Relaxed surfaces of HoMoC2 (Pnma)

Miller indices refer to the conventional cell with roughly a = 5.7 Å, b = 3.4 Å, c = 10.8 Å. A slab's termination, or an adsorbate's site, needn't be the most stable one. Unless it was free, the lattice is the bulk crystal's, which may come from another functional.

A (001) slab (8 C, 4 Ho and 4 Mo atoms), relaxed in r2SCAN:
16
Lattice="3.3661 0 0 0 5.6791 0 0 0 25.7225" pbc="T T F"
C 0.842 3.885 7.925
Mo 2.525 3.464 8.81
Ho 0.842 0.481 8.981
C 2.525 1.911 10.075
C 2.525 4.85 10.178
Ho 0.842 3.298 11.397
Mo 2.525 0.505 11.757
C 0.842 1.286 12.698
C 2.525 4.393 13.024
Mo 0.842 5.174 13.966
Ho 2.525 2.381 14.325
C 0.842 0.829 15.545
C 0.842 3.768 15.647
Ho 2.525 5.198 16.741
Mo 0.842 2.215 16.913
C 2.525 1.795 17.797

A (001) slab with OH added as an adsorbate (16 C, 1 H, 8 Ho, 8 Mo and 1 O atoms), relaxed in r2SCAN with the first 22 atoms held:
34
Lattice="3.3661 5.6791 0 -3.3661 5.6791 0 0 0 25.7225" pbc="T T F"
C 0.842 3.885 6.675
C 0.842 9.564 6.675
Mo -0.842 3.464 7.56
Mo -0.842 9.143 7.56
Ho -2.525 6.16 7.731
Ho 0.842 6.16 7.731
C -0.842 1.911 8.825
C -0.842 7.59 8.825
C -0.842 4.85 8.928
C 2.525 4.85 8.928
Ho 0.842 3.298 10.147
Ho 0.842 8.977 10.147
Mo -0.842 6.184 10.507
Mo 2.525 6.184 10.507
C -2.525 6.965 11.448
C 0.842 6.965 11.448
C -0.842 4.393 11.774
C 2.525 4.393 11.774
Mo -2.525 5.174 12.716
Mo 0.842 5.174 12.716
Ho -0.842 2.381 13.075
Ho -0.842 8.06 13.075
C 0.842 3.72 14.229
C -2.525 6.502 14.288
C 0.842 6.522 14.266
C 0.842 9.46 14.419
Ho -0.776 5.153 15.54
Ho 2.459 5.153 15.541
Mo 0.842 2.209 15.674
Mo 0.842 7.9 15.662
C -0.852 1.763 16.527
C -0.831 7.442 16.527
O 0.841 4.343 16.908
H 0.841 4.295 17.868
